Relaxed surfaces of NbSi2 (P6222)

Miller indices refer to the conventional cell with roughly a = 4.8 Å, c = 6.6 Å. A slab's termination, or an adsorbate's site, needn't be the most stable one. Unless it was free, the lattice is the bulk crystal's, which may come from another functional.

A (0001) slab with H added as an adsorbate (1 H, 18 Nb and 36 Si atoms), relaxed in r2SCAN with the first 27 atoms held:
55
Lattice="0 8.3061 0 -7.1933 4.153 0 0 0 25.7454" pbc="T T F"
Si -5.956 3.452 6.111
Si -1.161 3.452 6.111
Si -3.635 4.854 6.111
Si -3.559 7.605 6.111
Si -6.032 9.008 6.111
Si -1.237 9.008 6.111
Nb -3.597 2.077 6.184
Nb -5.994 6.23 6.184
Nb -1.199 6.23 6.184
Si -3.524 3.488 8.304
Si -6.067 4.819 8.304
Si -1.272 4.819 8.304
Si -5.921 7.641 8.304
Si -1.126 7.641 8.304
Si -3.67 8.972 8.304
Nb -1.199 2.077 8.362
Nb -3.597 6.23 8.362
Nb -5.994 10.383 8.362
Si -2.409 2.835 10.532
Nb -4.796 4.153 10.513
Nb 0 4.153 10.513
Si -7.182 5.471 10.532
Si -2.386 5.471 10.532
Si -4.807 6.988 10.532
Si -0.011 6.988 10.532
Nb -2.398 8.306 10.513
Si -4.784 9.624 10.532
Si -1.154 0.666 12.728
Si -6.05 3.505 12.712
Si -1.241 3.487 12.728
Si -3.54 4.806 12.7
Nb -5.993 6.232 12.731
Nb -1.197 6.228 12.733
Si -3.648 7.663 12.71
Si -5.946 8.945 12.73
Nb -3.602 10.382 12.727
Nb -1.203 2.075 14.946
Si -3.542 3.519 14.903
Si -6.044 4.793 14.903
Si -1.265 4.787 14.939
Nb -3.591 6.227 14.864
Si -1.135 7.665 14.927
Si -3.676 8.958 14.94
Nb -6.006 10.385 14.883
Si -5.914 7.649 14.987
Nb -4.816 4.141 17.021
Nb -2.396 8.275 17.037
Si -2.744 2.549 17.085
Nb -0.023 4.204 17.082
Si -2.327 5.582 17.115
Si -0.025 6.92 17.133
Si -7.171 5.521 17.171
Si -4.574 6.77 17.216
Si -4.926 9.648 17.193
H -0.091 2.547 18.278

A (0001) slab with H added as an adsorbate (1 H, 18 Nb and 36 Si atoms), relaxed in r2SCAN with the first 27 atoms held:
55
Lattice="0 8.3061 0 -7.1933 4.153 0 0 0 25.7454" pbc="T T F"
Si -5.956 3.452 6.111
Si -1.161 3.452 6.111
Si -3.635 4.854 6.111
Si -3.559 7.605 6.111
Si -6.032 9.008 6.111
Si -1.237 9.008 6.111
Nb -3.597 2.077 6.184
Nb -5.994 6.23 6.184
Nb -1.199 6.23 6.184
Si -3.524 3.488 8.304
Si -6.067 4.819 8.304
Si -1.272 4.819 8.304
Si -5.921 7.641 8.304
Si -1.126 7.641 8.304
Si -3.67 8.972 8.304
Nb -1.199 2.077 8.362
Nb -3.597 6.23 8.362
Nb -5.994 10.383 8.362
Si -2.409 2.835 10.532
Nb -4.796 4.153 10.513
Nb 0 4.153 10.513
Si -7.182 5.471 10.532
Si -2.386 5.471 10.532
Si -4.807 6.988 10.532
Si -0.011 6.988 10.532
Nb -2.398 8.306 10.513
Si -4.784 9.624 10.532
Nb -3.595 2.076 12.735
Si -6.049 3.501 12.71
Si -1.254 3.505 12.714
Si -3.542 4.805 12.71
Nb -5.996 6.23 12.735
Nb -1.199 6.23 12.731
Si -3.65 7.656 12.714
Si -5.941 8.956 12.714
Si -1.144 8.954 12.714
Nb -1.199 2.077 14.881
Si -1.264 4.793 14.936
Nb -3.603 6.221 14.881
Si -5.934 7.664 14.938
Si -1.133 7.666 14.936
Si -3.657 8.949 14.938
Nb -5.988 10.391 14.881
Si -3.573 3.522 14.958
Si -6.018 4.784 14.958
Si -2.413 2.739 17.114
Nb 0 4.155 17.054
Si -7.178 5.567 17.114
Si -2.351 5.62 17.128
Si -0.047 6.839 17.128
Si -4.769 6.964 17.135
Nb -2.397 8.304 17.054
Si -4.822 9.648 17.135
Nb -4.796 4.153 17.243
H -4.796 4.153 19.055

A (0001) slab (18 Nb and 36 Si atoms), relaxed in r2SCAN with the first 27 atoms held:
54
Lattice="0 8.3061 0 -7.1933 4.153 0 0 0 25.7454" pbc="T T F"
Si -5.956 3.452 6.111
Si -1.161 3.452 6.111
Si -3.635 4.854 6.111
Si -3.559 7.605 6.111
Si -6.032 9.008 6.111
Si -1.237 9.008 6.111
Nb -3.597 2.077 6.184
Nb -5.994 6.23 6.184
Nb -1.199 6.23 6.184
Si -3.524 3.488 8.304
Si -6.067 4.819 8.304
Si -1.272 4.819 8.304
Si -5.921 7.641 8.304
Si -1.126 7.641 8.304
Si -3.67 8.972 8.304
Nb -1.199 2.077 8.362
Nb -3.597 6.23 8.362
Nb -5.994 10.383 8.362
Si -2.409 2.835 10.532
Nb -4.796 4.153 10.513
Nb 0 4.153 10.513
Si -7.182 5.471 10.532
Si -2.386 5.471 10.532
Si -4.807 6.988 10.532
Si -0.011 6.988 10.532
Nb -2.398 8.306 10.513
Si -4.784 9.624 10.532
Si -6.045 3.5 12.716
Si -1.243 3.492 12.716
Si -3.544 4.8 12.708
Nb -5.989 6.224 12.735
Nb -1.194 6.225 12.734
Si -3.646 7.656 12.714
Si -5.939 8.942 12.723
Si -1.146 8.957 12.718
Nb -3.594 10.376 12.73
Nb -1.195 2.075 14.898
Si -3.537 3.51 14.915
Si -1.256 4.786 14.931
Nb -3.589 6.226 14.876
Si -1.137 7.665 14.931
Si -3.659 8.947 14.948
Nb -6 10.372 14.884
Si -6.054 4.794 14.95
Si -5.925 7.648 14.972
Si -2.566 2.628 17.095
Nb -4.776 4.123 17.051
Nb -0.016 4.18 17.065
Si -2.333 5.575 17.096
Nb -2.376 8.302 17.058
Si -7.171 11.145 17.122
Si -7.16 5.593 17.16
Si -4.663 6.825 17.202
Si -4.853 9.687 17.163

A (0001) slab with N added as an adsorbate (1 N, 18 Nb and 36 Si atoms), relaxed in r2SCAN with the first 27 atoms held:
55
Lattice="0 8.3061 0 -7.1933 4.153 0 0 0 25.7454" pbc="T T F"
Si -5.956 3.452 6.111
Si -1.161 3.452 6.111
Si -3.635 4.854 6.111
Si -3.559 7.605 6.111
Si -6.032 9.008 6.111
Si -1.237 9.008 6.111
Nb -3.597 2.077 6.184
Nb -5.994 6.23 6.184
Nb -1.199 6.23 6.184
Si -3.524 3.488 8.304
Si -6.067 4.819 8.304
Si -1.272 4.819 8.304
Si -5.921 7.641 8.304
Si -1.126 7.641 8.304
Si -3.67 8.972 8.304
Nb -1.199 2.077 8.362
Nb -3.597 6.23 8.362
Nb -5.994 10.383 8.362
Si -2.409 2.835 10.532
Nb -4.796 4.153 10.513
Nb 0 4.153 10.513
Si -7.182 5.471 10.532
Si -2.386 5.471 10.532
Si -4.807 6.988 10.532
Si -0.011 6.988 10.532
Nb -2.398 8.306 10.513
Si -4.784 9.624 10.532
Nb -3.597 2.076 12.737
Si -6.047 3.5 12.717
Si -1.249 3.503 12.725
Si -3.543 4.799 12.714
Nb -5.994 6.232 12.729
Nb -1.199 6.226 12.728
Si -3.65 7.659 12.714
Si -5.944 8.956 12.725
Si -1.147 8.958 12.717
Nb -1.209 2.071 14.901
Si -3.538 3.506 14.941
Si -6.049 4.807 14.916
Si -1.277 4.794 14.941
Nb -3.597 6.229 14.878
Si -5.917 7.665 14.941
Si -1.145 7.65 14.915
Si -3.656 8.952 14.94
Nb -5.986 10.388 14.902
Nb -4.831 4.178 17.04
Nb -2.361 8.28 17.039
Nb 0 4.153 17.06
Si -2.412 5.548 17.147
Si -7.071 5.709 17.12
Si -0.123 6.752 17.123
Si -4.781 6.912 17.147
Si -2.423 2.91 17.155
Si -4.768 9.551 17.156
N -0.002 8.307 17.912

A (11-21) slab (12 Nb and 24 Si atoms), relaxed in r2SCAN:
36
Lattice="8.1415 0 0 3.9044 7.1441 0 0 0 22.4017" pbc="T T F"
Si 10.47 7.026 7.454
Si 4.979 2.26 7.598
Nb 3.7 4.624 7.579
Si 3.443 0.213 7.792
Si 1.874 2.84 7.872
Nb 8.746 5.139 7.893
Si 4.749 6.837 8.131
Si 6.221 4.407 8.163
Nb 7.564 2.093 8.3
Nb 5.142 0.642 9.739
Si 3.747 2.98 9.651
Si 10.42 5.446 9.778
Nb 1.928 1.126 9.973
Si 7.304 5.85 10.009
Si 8.659 3.62 10.093
Si 6.222 2.957 10.393
Nb 4.781 5.256 10.421
Si 7.617 0.475 10.488
Si 9.056 6.157 11.913
Si 3.643 1.427 12.009
Nb 2.316 3.794 11.981
Si 5.796 6.751 12.309
Si 8.726 1.865 12.393
Nb 7.308 4.318 12.429
Si 3.349 6.082 12.624
Nb 6.192 1.265 12.662
Si 4.809 3.61 12.751
Nb 7.661 6.979 14.102
Si 2.371 2.123 14.239
Si 9.086 4.581 14.27
Nb 0.517 0.258 14.509
Si 5.83 5.187 14.53
Si 7.383 2.55 14.609
Si 4.85 2.184 14.804
Nb 3.389 4.44 14.823
Si 10.08 6.795 14.948

A (11-21) slab with H added as an adsorbate (1 H, 12 Nb and 24 Si atoms), relaxed in r2SCAN with the first 18 atoms held:
37
Lattice="8.1415 0 0 3.9044 7.1441 0 0 0 22.4017" pbc="T T F"
Si 10.47 7.026 6.204
Si 4.979 2.26 6.348
Nb 3.7 4.624 6.329
Si 3.443 0.213 6.542
Si 1.874 2.84 6.622
Nb 8.746 5.139 6.643
Si 6.221 4.407 6.913
Si 4.749 6.837 6.881
Nb 7.564 2.093 7.05
Si 3.747 2.98 8.401
Nb 5.142 0.642 8.489
Si 10.42 5.446 8.528
Nb 1.928 1.126 8.723
Si 8.659 3.62 8.843
Si 7.304 5.85 8.759
Si 6.222 2.957 9.143
Si 7.617 0.475 9.238
Nb 4.781 5.256 9.171
Nb 2.325 3.804 10.703
Si 9.054 6.155 10.672
Si 3.654 1.409 10.755
Si 8.722 1.878 11.123
Si 5.808 6.745 11.061
Nb 7.305 4.3 11.177
Nb 6.196 1.271 11.425
Si 3.359 6.089 11.377
Si 4.801 3.598 11.478
Si 2.373 2.209 12.877
Nb 7.601 7.008 12.917
Si 9.09 4.586 12.998
Si 5.824 5.081 13.243
Nb 0.584 0.249 13.294
Si 7.388 2.531 13.403
Si 4.839 2.193 13.577
Nb 3.388 4.463 13.559
Si 10.101 6.805 13.691
H 2.326 0.358 14.255

A (11-21) slab with H added as an adsorbate (1 H, 12 Nb and 24 Si atoms), relaxed in r2SCAN with the first 18 atoms held:
37
Lattice="8.1415 0 0 3.9044 7.1441 0 0 0 22.4017" pbc="T T F"
Si 10.47 7.026 6.204
Si 4.979 2.26 6.348
Nb 3.7 4.624 6.329
Si 3.443 0.213 6.542
Si 1.874 2.84 6.622
Nb 8.746 5.139 6.643
Si 6.221 4.407 6.913
Si 4.749 6.837 6.881
Nb 7.564 2.093 7.05
Si 3.747 2.98 8.401
Nb 5.142 0.642 8.489
Si 10.42 5.446 8.528
Nb 1.928 1.126 8.723
Si 8.659 3.62 8.843
Si 7.304 5.85 8.759
Si 6.222 2.957 9.143
Si 7.617 0.475 9.238
Nb 4.781 5.256 9.171
Nb 2.32 3.793 10.724
Si 9.066 6.157 10.66
Si 3.655 1.427 10.752
Si 5.802 6.748 11.048
Si 8.736 1.872 11.145
Nb 7.312 4.328 11.165
Nb 6.206 1.257 11.442
Si 3.361 6.074 11.372
Si 4.813 3.607 11.515
Nb 7.657 6.962 12.836
Si 2.395 2.107 12.968
Si 9.083 4.529 13.045
Nb 0.503 0.266 13.262
Si 7.266 2.646 13.331
Si 5.832 5.195 13.305
Si 4.832 2.153 13.596
Nb 3.392 4.433 13.578
Si 10.07 6.737 13.661
H 8.088 1.771 14.414

A (11-21) slab with H added as an adsorbate (1 H, 12 Nb and 24 Si atoms), relaxed in r2SCAN with the first 18 atoms held:
37
Lattice="8.1415 0 0 3.9044 7.1441 0 0 0 22.4017" pbc="T T F"
Si 10.47 7.026 6.204
Si 4.979 2.26 6.348
Nb 3.7 4.624 6.329
Si 3.443 0.213 6.542
Si 1.874 2.84 6.622
Nb 8.746 5.139 6.643
Si 6.221 4.407 6.913
Si 4.749 6.837 6.881
Nb 7.564 2.093 7.05
Si 3.747 2.98 8.401
Nb 5.142 0.642 8.489
Si 10.42 5.446 8.528
Nb 1.928 1.126 8.723
Si 8.659 3.62 8.843
Si 7.304 5.85 8.759
Si 6.222 2.957 9.143
Si 7.617 0.475 9.238
Nb 4.781 5.256 9.171
Nb 2.311 3.784 10.707
Si 9.06 6.154 10.665
Si 3.639 1.42 10.762
Si 8.734 1.86 11.146
Si 5.793 6.745 11.064
Nb 7.299 4.32 11.174
Nb 6.192 1.268 11.397
Si 3.339 6.086 11.383
Si 4.793 3.603 11.517
Nb 7.668 6.977 12.853
Si 2.381 2.129 12.999
Si 9.104 4.596 12.986
Nb 0.521 0.273 13.264
Si 7.384 2.567 13.34
Si 5.83 5.19 13.268
Si 4.866 2.168 13.561
Nb 3.391 4.401 13.676
Si 10.086 6.845 13.705
H 2.843 3.573 15.179

A (11-21) slab with N added as an adsorbate (1 N, 12 Nb and 24 Si atoms), relaxed in r2SCAN with the first 18 atoms held:
37
Lattice="8.1415 0 0 3.9044 7.1441 0 0 0 22.4017" pbc="T T F"
Si 10.47 7.026 6.204
Si 4.979 2.26 6.348
Nb 3.7 4.624 6.329
Si 3.443 0.213 6.542
Si 1.874 2.84 6.622
Nb 8.746 5.139 6.643
Si 6.221 4.407 6.913
Si 4.749 6.837 6.881
Nb 7.564 2.093 7.05
Si 3.747 2.98 8.401
Nb 5.142 0.642 8.489
Si 10.42 5.446 8.528
Nb 1.928 1.126 8.723
Si 8.659 3.62 8.843
Si 7.304 5.85 8.759
Si 6.222 2.957 9.143
Si 7.617 0.475 9.238
Nb 4.781 5.256 9.171
Nb 2.308 3.799 10.742
Si 9.049 6.164 10.674
Si 3.651 1.431 10.77
Si 8.732 1.863 11.125
Nb 7.308 4.294 11.141
Si 5.805 6.745 11.054
Nb 6.2 1.271 11.434
Si 3.363 6.087 11.356
Si 4.807 3.613 11.491
Nb 7.616 6.993 12.871
Si 2.36 2.143 13.014
Si 9.036 4.573 13.038
Si 5.923 5.088 13.246
Nb 0.501 0.232 13.318
Si 7.364 2.636 13.367
Si 4.827 2.218 13.59
Nb 3.398 4.54 13.607
Si 9.9 6.886 13.764
N 11.29 6.382 14.611

A (11-21) slab with N added as an adsorbate (1 N, 12 Nb and 24 Si atoms), relaxed in r2SCAN with the first 18 atoms held:
37
Lattice="8.1415 0 0 3.9044 7.1441 0 0 0 22.4017" pbc="T T F"
Si 10.47 7.026 6.204
Si 4.979 2.26 6.348
Nb 3.7 4.624 6.329
Si 3.443 0.213 6.542
Si 1.874 2.84 6.622
Nb 8.746 5.139 6.643
Si 6.221 4.407 6.913
Si 4.749 6.837 6.881
Nb 7.564 2.093 7.05
Si 3.747 2.98 8.401
Nb 5.142 0.642 8.489
Si 10.42 5.446 8.528
Nb 1.928 1.126 8.723
Si 8.659 3.62 8.843
Si 7.304 5.85 8.759
Si 6.222 2.957 9.143
Si 7.617 0.475 9.238
Nb 4.781 5.256 9.171
Si 9.032 6.161 10.675
Si 3.633 1.444 10.759
Nb 2.296 3.797 10.78
Nb 7.277 4.311 11.118
Si 5.813 6.738 11.054
Si 8.699 1.864 11.156
Nb 6.179 1.248 11.4
Si 3.355 6.089 11.359
Si 4.811 3.601 11.486
Nb 7.637 7.049 12.864
Si 2.335 2.148 13.031
Si 9.048 4.704 13.05
Nb 0.556 0.214 13.276
Si 5.928 5.038 13.374
N 7.449 4.006 13.502
Nb 3.394 4.445 13.52
Si 4.825 2.171 13.618
Si 7.212 2.232 13.677
Si 10.069 6.805 13.735

A (10-11) slab with H added as an adsorbate (1 H, 18 Nb and 36 Si atoms), relaxed in r2SCAN with the first 28 atoms held:
55
Lattice="2.3978 7.7804 0 -9.591 0 0 0 0 25.3741" pbc="T T F"
Si -8.371 1.449 6.36
Si -3.576 1.449 6.36
Si -4.794 7.108 6.869
Si 0.001 7.108 6.869
Nb -5.94 1.672 7.383
Nb -1.145 1.672 7.383
Si -6.066 4.261 7.417
Si -1.27 4.261 7.417
Nb -7.195 6.528 7.93
Nb -2.399 6.528 7.93
Nb -8.421 3.494 8.492
Nb -3.626 3.494 8.492
Si -8.308 0.895 8.661
Si -3.513 0.895 8.661
Si -4.787 5.752 8.99
Si 0.009 5.752 8.99
Si -6.054 0.217 9.639
Si -1.258 0.217 9.639
Si -6.057 2.782 9.71
Si -1.262 2.782 9.71
Si -7.205 4.967 10.281
Si -2.41 4.967 10.281
Nb -5.988 7.22 10.843
Nb -1.193 7.22 10.843
Si -8.34 2.091 10.851
Si -3.544 2.091 10.851
Nb -4.805 4.274 11.437
Nb -0.01 4.274 11.437
Nb -5.992 1.329 12.03
Nb -1.187 1.327 12.026
Si -3.544 6.46 12.016
Si 1.25 6.456 12.021
Si -7.211 3.578 12.595
Si -2.409 3.575 12.593
Si -3.657 0.548 13.235
Si -8.455 0.555 13.241
Si -6.071 5.763 13.165
Si -1.273 5.757 13.162
Si -4.792 2.794 13.865
Si 0.001 2.787 13.892
Si -3.546 7.629 14.199
Si 1.275 7.648 14.217
Nb -3.643 5.046 14.358
Nb 1.161 5.049 14.376
Nb -7.189 2.021 14.965
Nb -2.423 2.034 14.985
Si -1.263 4.303 15.44
Si -6.084 4.303 15.467
Nb -5.943 6.88 15.488
Nb -1.174 6.872 15.474
Si -4.786 1.444 15.985
Si 0.011 1.462 16.037
H -3.629 2.477 16.537
Si -3.577 7.103 16.522
Si 1.185 7.18 16.527

A (10-11) slab with H added as an adsorbate (1 H, 18 Nb and 36 Si atoms), relaxed in r2SCAN with the first 28 atoms held:
55
Lattice="2.3978 7.7804 0 -9.591 0 0 0 0 25.3741" pbc="T T F"
Si -8.371 1.449 6.36
Si -3.576 1.449 6.36
Si -4.794 7.108 6.869
Si 0.001 7.108 6.869
Nb -5.94 1.672 7.383
Nb -1.145 1.672 7.383
Si -6.066 4.261 7.417
Si -1.27 4.261 7.417
Nb -7.195 6.528 7.93
Nb -2.399 6.528 7.93
Nb -8.421 3.494 8.492
Nb -3.626 3.494 8.492
Si -8.308 0.895 8.661
Si -3.513 0.895 8.661
Si -4.787 5.752 8.99
Si 0.009 5.752 8.99
Si -6.054 0.217 9.639
Si -1.258 0.217 9.639
Si -6.057 2.782 9.71
Si -1.262 2.782 9.71
Si -7.205 4.967 10.281
Si -2.41 4.967 10.281
Nb -5.988 7.22 10.843
Nb -1.193 7.22 10.843
Si -8.34 2.091 10.851
Si -3.544 2.091 10.851
Nb -4.805 4.274 11.437
Nb -0.01 4.274 11.437
Nb -5.985 1.341 12.045
Nb -1.192 1.337 12.03
Si -3.552 6.458 11.998
Si 1.25 6.46 12.014
Si -7.204 3.583 12.598
Si -2.417 3.583 12.594
Si -3.65 0.543 13.225
Si -8.452 0.554 13.223
Si -6.061 5.763 13.163
Si -1.265 5.762 13.164
Si 0.022 2.796 13.882
Si -4.791 2.776 13.956
Si -3.544 7.606 14.155
Si 1.294 7.645 14.2
Nb -3.65 5.036 14.397
Nb 1.157 5.063 14.37
Nb -2.38 2 14.924
Nb -7.212 1.977 14.962
Si -6.107 4.304 15.445
Si -1.275 4.287 15.431
Nb -5.972 6.9 15.48
Nb -1.152 6.875 15.468
Si -0.001 1.485 16.013
Si -4.73 1.493 16.132
Si -3.598 7.223 16.478
Si 1.184 7.168 16.511
H -4.704 2.224 17.44

A (10-11) slab with H added as an adsorbate (1 H, 18 Nb and 36 Si atoms), relaxed in r2SCAN with the first 28 atoms held:
55
Lattice="2.3978 7.7804 0 -9.591 0 0 0 0 25.3741" pbc="T T F"
Si -8.371 1.449 6.36
Si -3.576 1.449 6.36
Si -4.794 7.108 6.869
Si 0.001 7.108 6.869
Nb -5.94 1.672 7.383
Nb -1.145 1.672 7.383
Si -6.066 4.261 7.417
Si -1.27 4.261 7.417
Nb -7.195 6.528 7.93
Nb -2.399 6.528 7.93
Nb -8.421 3.494 8.492
Nb -3.626 3.494 8.492
Si -8.308 0.895 8.661
Si -3.513 0.895 8.661
Si -4.787 5.752 8.99
Si 0.009 5.752 8.99
Si -6.054 0.217 9.639
Si -1.258 0.217 9.639
Si -6.057 2.782 9.71
Si -1.262 2.782 9.71
Si -7.205 4.967 10.281
Si -2.41 4.967 10.281
Nb -5.988 7.22 10.843
Nb -1.193 7.22 10.843
Si -8.34 2.091 10.851
Si -3.544 2.091 10.851
Nb -4.805 4.274 11.437
Nb -0.01 4.274 11.437
Nb -5.992 1.328 12.034
Nb -1.196 1.321 12.024
Si -3.543 6.457 12.018
Si 1.259 6.459 12.025
Si -7.208 3.584 12.589
Si -2.408 3.579 12.575
Si -3.658 0.55 13.239
Si -8.451 0.554 13.246
Si -6.053 5.767 13.167
Si -1.269 5.769 13.168
Si -0.026 2.793 13.846
Si -4.791 2.792 13.881
Si -3.528 7.638 14.224
Si 1.251 7.639 14.238
Nb -3.602 5.043 14.355
Nb 1.18 5.018 14.401
Nb -2.409 2.041 14.941
Nb -7.232 2.098 14.971
Si -1.286 4.298 15.447
Si -5.957 4.298 15.472
Nb -5.944 6.86 15.501
Nb -1.144 6.877 15.504
H -8.067 3.579 15.84
Si -4.806 1.441 16.007
Si -0.035 1.367 15.98
Si 1.239 6.961 16.535
Si -3.564 7.076 16.524

A (10-11) slab with N added as an adsorbate (1 N, 18 Nb and 36 Si atoms), relaxed in r2SCAN with the first 28 atoms held:
55
Lattice="2.3978 7.7804 0 -9.591 0 0 0 0 25.3741" pbc="T T F"
Si -8.371 1.449 6.36
Si -3.576 1.449 6.36
Si -4.794 7.108 6.869
Si 0.001 7.108 6.869
Nb -5.94 1.672 7.383
Nb -1.145 1.672 7.383
Si -6.066 4.261 7.417
Si -1.27 4.261 7.417
Nb -7.195 6.528 7.93
Nb -2.399 6.528 7.93
Nb -8.421 3.494 8.492
Nb -3.626 3.494 8.492
Si -8.308 0.895 8.661
Si -3.513 0.895 8.661
Si -4.787 5.752 8.99
Si 0.009 5.752 8.99
Si -6.054 0.217 9.639
Si -1.258 0.217 9.639
Si -6.057 2.782 9.71
Si -1.262 2.782 9.71
Si -7.205 4.967 10.281
Si -2.41 4.967 10.281
Nb -5.988 7.22 10.843
Nb -1.193 7.22 10.843
Si -8.34 2.091 10.851
Si -3.544 2.091 10.851
Nb -4.805 4.274 11.437
Nb -0.01 4.274 11.437
Nb -5.991 1.319 12.028
Nb -1.201 1.32 12.037
Si -3.548 6.456 12.027
Si 1.256 6.479 12.051
Si -7.2 3.545 12.575
Si -2.413 3.589 12.59
Si -3.646 0.56 13.224
Si -6.084 5.758 13.17
Si -1.268 5.768 13.166
Si -8.475 0.52 13.251
Si -4.797 2.803 13.877
Si 0.011 2.759 13.876
Si -3.489 7.651 14.202
Nb 1.145 5.02 14.31
Nb -3.637 5.065 14.4
Si 1.236 7.646 14.392
Nb -7.198 1.988 14.946
Nb -2.402 2.06 14.92
Si -6.079 4.236 15.465
Nb -5.98 6.812 15.529
Nb -1.156 6.929 15.465
Si -1.249 4.257 15.558
Si -0.049 1.383 15.951
Si -4.765 1.466 16.007
N 0.055 5.103 16.297
Si -3.612 7.196 16.511
Si 1.167 6.425 16.62

A (10-11) slab with N added as an adsorbate (1 N, 18 Nb and 36 Si atoms), relaxed in r2SCAN with the first 28 atoms held:
55
Lattice="2.3978 7.7804 0 -9.591 0 0 0 0 25.3741" pbc="T T F"
Si -8.371 1.449 6.36
Si -3.576 1.449 6.36
Si -4.794 7.108 6.869
Si 0.001 7.108 6.869
Nb -5.94 1.672 7.383
Nb -1.145 1.672 7.383
Si -6.066 4.261 7.417
Si -1.27 4.261 7.417
Nb -7.195 6.528 7.93
Nb -2.399 6.528 7.93
Nb -8.421 3.494 8.492
Nb -3.626 3.494 8.492
Si -8.308 0.895 8.661
Si -3.513 0.895 8.661
Si -4.787 5.752 8.99
Si 0.009 5.752 8.99
Si -6.054 0.217 9.639
Si -1.258 0.217 9.639
Si -6.057 2.782 9.71
Si -1.262 2.782 9.71
Si -7.205 4.967 10.281
Si -2.41 4.967 10.281
Nb -5.988 7.22 10.843
Nb -1.193 7.22 10.843
Si -8.34 2.091 10.851
Si -3.544 2.091 10.851
Nb -4.805 4.274 11.437
Nb -0.01 4.274 11.437
Nb -5.996 1.32 12.027
Nb -1.196 1.324 12.028
Si -3.534 6.458 12.046
Si 1.253 6.457 12.031
Si -2.394 3.593 12.543
Si -7.208 3.58 12.57
Si -8.457 0.542 13.233
Si -3.648 0.549 13.225
Si -6.064 5.76 13.156
Si -1.249 5.76 13.203
Si -4.811 2.809 13.816
Si 0.012 2.791 13.852
Si -3.56 7.653 14.285
Si 1.283 7.662 14.255
Nb -3.608 5.008 14.363
Nb 1.181 5.049 14.362
Nb -7.239 2.06 14.921
Nb -2.421 2.031 14.991
Si -6.075 4.274 15.414
Si -1.226 4.299 15.432
Nb -5.946 6.842 15.491
Nb -1.15 6.969 15.561
Si -0.016 1.397 16.026
Si -5.31 1.2 16.332
N -3.61 1.207 16.348
Si -3.582 6.652 16.536
Si 1.297 6.927 16.536

A (10-11) slab (18 Nb and 36 Si atoms), relaxed in r2SCAN with the first 28 atoms held:
54
Lattice="2.3978 7.7804 0 -9.591 0 0 0 0 25.3741" pbc="T T F"
Si -8.371 1.449 6.36
Si -3.576 1.449 6.36
Si -4.794 7.108 6.869
Si 0.001 7.108 6.869
Nb -5.94 1.672 7.383
Nb -1.145 1.672 7.383
Si -6.066 4.261 7.417
Si -1.27 4.261 7.417
Nb -7.195 6.528 7.93
Nb -2.399 6.528 7.93
Nb -8.421 3.494 8.492
Nb -3.626 3.494 8.492
Si -8.308 0.895 8.661
Si -3.513 0.895 8.661
Si -4.787 5.752 8.99
Si 0.009 5.752 8.99
Si -6.054 0.217 9.639
Si -1.258 0.217 9.639
Si -6.057 2.782 9.71
Si -1.262 2.782 9.71
Si -7.205 4.967 10.281
Si -2.41 4.967 10.281
Nb -5.988 7.22 10.843
Nb -1.193 7.22 10.843
Si -8.34 2.091 10.851
Si -3.544 2.091 10.851
Nb -4.805 4.274 11.437
Nb -0.01 4.274 11.437
Nb -5.988 1.328 12.03
Nb -1.192 1.328 12.029
Si -3.543 6.456 12.025
Si 1.252 6.456 12.025
Si -7.206 3.579 12.594
Si -2.411 3.579 12.594
Si -8.453 0.55 13.237
Si -3.657 0.55 13.237
Si -6.059 5.767 13.165
Si -1.263 5.767 13.166
Si -4.788 2.797 13.885
Si 0.007 2.797 13.884
Si -3.514 7.653 14.218
Si 1.281 7.652 14.217
Nb -3.626 5.052 14.382
Nb 1.169 5.052 14.381
Nb -7.195 2.021 14.944
Nb -2.399 2.021 14.943
Si -6.065 4.287 15.46
Si -1.271 4.287 15.46
Nb -5.94 6.877 15.492
Nb -1.143 6.877 15.493
Si -4.799 1.437 16.006
Si -0.005 1.438 16.006
Si -3.572 7.086 16.519
Si 1.223 7.085 16.519
